Relaxed crystal structures

NiAl35As36 (P-3m1), relaxed in r2SCAN:
{"group": "P-3m1", "cell": {"a": 11.271, "c": 11.773}, "sites": [["Ni", "1a", 0, 0, 0], ["Al", "1b", 0, 0, 0.5], ["Al", "2c", 0, 0, 0.2455], ["Al", "2d", "1/3", "2/3", 0.001], ["Al", "2d", "1/3", "2/3", 0.2518], ["Al", "2d", "1/3", "2/3", 0.502], ["Al", "2d", "1/3", "2/3", 0.7495], ["Al", "6g", 0.3336, 0, 0], ["Al", "6h", 0.332, 0, 0.5], ["Al", "12j", 0.0024, 0.3341, 0.2492], ["As", "6i", 0.1086, 0.8914, 0.883], ["As", "6i", 0.1103, 0.8897, 0.3732], ["As", "6i", 0.2204, 0.7796, 0.6288], ["As", "6i", 0.2231, 0.7769, 0.1261], ["As", "6i", 0.4442, 0.5558, 0.3779], ["As", "6i", 0.4443, 0.5557, 0.875]]}

Al35As36P (P-3m1), relaxed in r2SCAN:
{"group": "P-3m1", "cell": {"a": 11.265, "c": 11.843}, "sites": [["Al", "1a", 0, 0, 0], ["Al", "2c", 0, 0, 0.2457], ["Al", "2d", "1/3", "2/3", 0.0009], ["Al", "2d", "1/3", "2/3", 0.2506], ["Al", "2d", "1/3", "2/3", 0.5001], ["Al", "2d", "1/3", "2/3", 0.7504], ["Al", "6g", 0.3331, 0, 0], ["Al", "6h", 0.3325, 0, 0.5], ["Al", "12j", 0.0019, 0.3351, 0.7504], ["As", "6i", 0.1099, 0.8901, 0.3754], ["As", "6i", 0.1117, 0.8883, 0.8759], ["As", "6i", 0.222, 0.778, 0.1268], ["As", "6i", 0.2229, 0.7771, 0.6255], ["As", "6i", 0.4443, 0.5557, 0.8763], ["As", "6i", 0.4446, 0.5554, 0.3754], ["P", "1b", 0, 0, 0.5]]}

Al35SbAs36 (P-3m1), relaxed in r2SCAN:
{"group": "P-3m1", "cell": {"a": 11.299, "c": 11.904}, "sites": [["Al", "1a", 0, 0, 0], ["Al", "2c", 0, 0, 0.2415], ["Al", "2d", "1/3", "2/3", 0.0013], ["Al", "2d", "1/3", "2/3", 0.2508], ["Al", "2d", "1/3", "2/3", 0.5004], ["Al", "2d", "1/3", "2/3", 0.7502], ["Al", "6g", 0.333, 0, 0], ["Al", "6h", 0.3351, 0, 0.5], ["Al", "12j", 0.0025, 0.3381, 0.7521], ["Sb", "1b", 0, 0, 0.5], ["As", "6i", 0.1122, 0.8878, 0.8764], ["As", "6i", 0.1153, 0.8847, 0.3674], ["As", "6i", 0.2229, 0.7771, 0.1249], ["As", "6i", 0.2227, 0.7773, 0.6252], ["As", "6i", 0.444, 0.556, 0.8764], ["As", "6i", 0.4447, 0.5553, 0.3749]]}

GaAl35As36 (P-3m1), relaxed in r2SCAN:
{"group": "P-3m1", "cell": {"a": 11.288, "c": 11.816}, "sites": [["Ga", "1a", 0, 0, 0], ["Al", "1b", 0, 0, 0.5], ["Al", "2c", 0, 0, 0.2495], ["Al", "2d", "1/3", "2/3", 0.0003], ["Al", "2d", "1/3", "2/3", 0.2501], ["Al", "2d", "1/3", "2/3", 0.4999], ["Al", "2d", "1/3", "2/3", 0.7505], ["Al", "6g", 0.3329, 0, 0], ["Al", "6h", 0.333, 0, 0.5], ["Al", "12j", 0.0001, 0.3341, 0.2504], ["As", "6i", 0.1113, 0.8887, 0.3754], ["As", "6i", 0.112, 0.888, 0.8729], ["As", "6i", 0.2223, 0.7777, 0.1254], ["As", "6i", 0.2227, 0.7773, 0.6247], ["As", "6i", 0.4445, 0.5555, 0.3751], ["As", "6i", 0.4445, 0.5555, 0.8754]]}

ZnAl35As36 (P-3m1), no spin, relaxed in r2SCAN:
{"group": "P-3m1", "cell": {"a": 11.296, "c": 11.781}, "sites": [["Zn", "1a", 0, 0, 0], ["Al", "1b", 0, 0, 0.5], ["Al", "2c", 0, 0, 0.2441], ["Al", "2d", "1/3", "2/3", 0.0005], ["Al", "2d", "1/3", "2/3", 0.2498], ["Al", "2d", "1/3", "2/3", 0.4992], ["Al", "2d", "1/3", "2/3", 0.7506], ["Al", "6g", 0.3319, 0, 0], ["Al", "6h", 0.3328, 0, 0.5], ["Al", "12j", -0.0012, 0.3329, 0.2501], ["As", "6i", 0.1108, 0.8892, 0.3747], ["As", "6i", 0.1123, 0.8877, 0.8729], ["As", "6i", 0.222, 0.778, 0.1256], ["As", "6i", 0.223, 0.777, 0.6235], ["As", "6i", 0.4448, 0.5552, 0.3744], ["As", "6i", 0.4445, 0.5555, 0.8757]]}

FeAl35As36 (P-3m1), no spin, relaxed in r2SCAN:
{"group": "P-3m1", "cell": {"a": 11.296, "c": 11.687}, "sites": [["Fe", "1a", 0, 0, 0], ["Al", "1b", 0, 0, 0.5], ["Al", "2c", 0, 0, 0.238], ["Al", "2d", "1/3", "2/3", 0.0005], ["Al", "2d", "1/3", "2/3", 0.2519], ["Al", "2d", "1/3", "2/3", 0.4999], ["Al", "2d", "1/3", "2/3", 0.7487], ["Al", "6g", 0.3355, 0, 0], ["Al", "6h", 0.3331, 0, 0.5], ["Al", "12j", -0.0001, 0.3305, 0.2482], ["As", "6i", 0.1094, 0.8906, 0.8865], ["As", "6i", 0.1093, 0.8907, 0.3719], ["As", "6i", 0.2207, 0.7793, 0.6264], ["As", "6i", 0.2231, 0.7769, 0.1267], ["As", "6i", 0.4447, 0.5553, 0.3761], ["As", "6i", 0.4441, 0.5559, 0.8741]]}

InAl35As36 (P-3m1), no spin, relaxed in r2SCAN:
{"group": "P-3m1", "cell": {"a": 11.31, "c": 11.846}, "sites": [["Al", "1a", 0, 0, 0], ["Al", "2c", 0, 0, 0.2471], ["Al", "2d", "1/3", "2/3", 0.0004], ["Al", "2d", "1/3", "2/3", 0.2508], ["Al", "2d", "1/3", "2/3", 0.5006], ["Al", "2d", "1/3", "2/3", 0.7498], ["Al", "6g", 0.3328, 0, 0], ["Al", "6h", 0.3336, 0, 0.5], ["Al", "12j", 0.0005, 0.336, 0.7513], ["In", "1b", 0, 0, 0.5], ["As", "6i", 0.1117, 0.8883, 0.8758], ["As", "6i", 0.1148, 0.8852, 0.3678], ["As", "6i", 0.2232, 0.7768, 0.1236], ["As", "6i", 0.222, 0.778, 0.6252], ["As", "6i", 0.4443, 0.5557, 0.8752], ["As", "6i", 0.4446, 0.5554, 0.3755]]}

CoAl35As36 (P-3m1), relaxed in r2SCAN:
{"group": "P-3m1", "cell": {"a": 11.277, "c": 11.738}, "sites": [["Co", "1a", 0, 0, 0], ["Al", "1b", 0, 0, 0.5], ["Al", "2c", 0, 0, 0.2426], ["Al", "2d", "1/3", "2/3", 0.0007], ["Al", "2d", "1/3", "2/3", 0.2518], ["Al", "2d", "1/3", "2/3", 0.501], ["Al", "2d", "1/3", "2/3", 0.7491], ["Al", "6g", 0.3345, 0, 0], ["Al", "6h", 0.3327, 0, 0.5], ["Al", "12j", 0.0014, 0.3323, 0.2487], ["As", "6i", 0.1085, 0.8915, 0.8855], ["As", "6i", 0.1098, 0.8902, 0.3726], ["As", "6i", 0.2204, 0.7796, 0.628], ["As", "6i", 0.2231, 0.7769, 0.1263], ["As", "6i", 0.4444, 0.5556, 0.377], ["As", "6i", 0.4442, 0.5558, 0.8746]]}

CuAl35As36 (P-3m1), relaxed in r2SCAN:
{"group": "P-3m1", "cell": {"a": 11.28, "c": 11.785}, "sites": [["Cu", "1a", 0, 0, 0], ["Al", "1b", 0, 0, 0.5], ["Al", "2c", 0, 0, 0.2418], ["Al", "2d", "1/3", "2/3", 0.001], ["Al", "2d", "1/3", "2/3", 0.2506], ["Al", "2d", "1/3", "2/3", 0.4997], ["Al", "2d", "1/3", "2/3", 0.7505], ["Al", "6g", 0.3321, 0, 0], ["Al", "6h", 0.3322, 0, 0.5], ["Al", "12j", 0.0002, 0.3333, 0.7501], ["As", "6i", 0.1104, 0.8896, 0.3737], ["As", "6i", 0.1115, 0.8885, 0.8767], ["As", "6i", 0.2225, 0.7775, 0.1262], ["As", "6i", 0.2224, 0.7776, 0.6251], ["As", "6i", 0.4444, 0.5556, 0.8759], ["As", "6i", 0.4448, 0.5552, 0.3757]]}

Al35SnAs36 (P-3m1), relaxed in r2SCAN:
{"group": "P-3m1", "cell": {"a": 11.303, "c": 11.879}, "sites": [["Al", "1a", 0, 0, 0], ["Al", "2c", 0, 0, 0.2435], ["Al", "2d", "1/3", "2/3", 0.0008], ["Al", "2d", "1/3", "2/3", 0.2506], ["Al", "2d", "1/3", "2/3", 0.5004], ["Al", "2d", "1/3", "2/3", 0.75], ["Al", "6g", 0.3329, 0, 0], ["Al", "6h", 0.3348, 0, 0.5], ["Al", "12j", 0.0017, 0.3371, 0.7517], ["Sn", "1b", 0, 0, 0.5], ["As", "6i", 0.112, 0.888, 0.8762], ["As", "6i", 0.1148, 0.8852, 0.3678], ["As", "6i", 0.2224, 0.7776, 0.6251], ["As", "6i", 0.223, 0.777, 0.1245], ["As", "6i", 0.4441, 0.5559, 0.8758], ["As", "6i", 0.4446, 0.5554, 0.3751]]}

Al35GeAs36 (P-3m1), relaxed in r2SCAN:
{"group": "P-3m1", "cell": {"a": 11.286, "c": 11.836}, "sites": [["Al", "1a", 0, 0, 0], ["Al", "2c", 0, 0, 0.2477], ["Al", "2d", "1/3", "2/3", 0.0001], ["Al", "2d", "1/3", "2/3", 0.2498], ["Al", "2d", "1/3", "2/3", 0.4998], ["Al", "2d", "1/3", "2/3", 0.7493], ["Al", "6g", 0.3331, 0, 0], ["Al", "6h", 0.333, 0, 0.5], ["Al", "12j", 0.0007, 0.335, 0.2492], ["Ge", "1b", 0, 0, 0.5], ["As", "6i", 0.1116, 0.8884, 0.1242], ["As", "6i", 0.1124, 0.8876, 0.6283], ["As", "6i", 0.2226, 0.7774, 0.3745], ["As", "6i", 0.2229, 0.7771, 0.8754], ["As", "6i", 0.4445, 0.5555, 0.1247], ["As", "6i", 0.4446, 0.5554, 0.6246]]}

Al35SiAs36 (P-3m1), relaxed in r2SCAN:
{"group": "P-3m1", "cell": {"a": 11.27, "c": 11.825}, "sites": [["Al", "1a", 0, 0, 0], ["Al", "2c", 0, 0, 0.2466], ["Al", "2d", "1/3", "2/3", 0.0003], ["Al", "2d", "1/3", "2/3", 0.25], ["Al", "2d", "1/3", "2/3", 0.4999], ["Al", "2d", "1/3", "2/3", 0.7503], ["Al", "6g", 0.3333, 0, 0], ["Al", "6h", 0.3335, 0, 0.5], ["Al", "12j", 0.0013, 0.3342, 0.7501], ["Si", "1b", 0, 0, 0.5], ["As", "6i", 0.1097, 0.8903, 0.3763], ["As", "6i", 0.1115, 0.8885, 0.8756], ["As", "6i", 0.2219, 0.7781, 0.1265], ["As", "6i", 0.2227, 0.7773, 0.6252], ["As", "6i", 0.4444, 0.5556, 0.375], ["As", "6i", 0.4443, 0.5557, 0.8757]]}

CuAl35As36 (P-3m1), relaxed in PBEsol:
{"group": "P-3m1", "cell": {"a": 11.226, "c": 11.84}, "sites": [["Cu", "1a", 0, 0, 0], ["Al", "1b", 0, 0, 0.5], ["Al", "2c", 0, 0, 0.2435], ["Al", "2d", "1/3", "2/3", 0.001], ["Al", "2d", "1/3", "2/3", 0.2509], ["Al", "2d", "1/3", "2/3", 0.4995], ["Al", "2d", "1/3", "2/3", 0.7499], ["Al", "6g", 0.3329, 0, 0], ["Al", "6h", 0.3324, 0, 0.5], ["Al", "12j", 0.0001, 0.3329, 0.7502], ["As", "6i", 0.1104, 0.8896, 0.3736], ["As", "6i", 0.1108, 0.8892, 0.8783], ["As", "6i", 0.2225, 0.7775, 0.126], ["As", "6i", 0.2222, 0.7778, 0.6254], ["As", "6i", 0.4442, 0.5558, 0.8757], ["As", "6i", 0.4448, 0.5552, 0.3756]]}

Al35SiAs36 (P-3m1), relaxed in PBEsol:
{"group": "P-3m1", "cell": {"a": 11.221, "c": 11.875}, "sites": [["Al", "1a", 0, 0, 0], ["Al", "2c", 0, 0, 0.2469], ["Al", "2d", "1/3", "2/3", 0.0001], ["Al", "2d", "1/3", "2/3", 0.2497], ["Al", "2d", "1/3", "2/3", 0.4996], ["Al", "2d", "1/3", "2/3", 0.7502], ["Al", "6g", 0.3335, 0, 0], ["Al", "6h", 0.3335, 0, 0.5], ["Al", "12j", 0.0011, 0.3338, 0.75], ["Si", "1b", 0, 0, 0.5], ["As", "6i", 0.1096, 0.8904, 0.3766], ["As", "6i", 0.1115, 0.8885, 0.8756], ["As", "6i", 0.2219, 0.7781, 0.1262], ["As", "6i", 0.2227, 0.7773, 0.625], ["As", "6i", 0.4444, 0.5556, 0.3748], ["As", "6i", 0.4444, 0.5556, 0.8754]]}
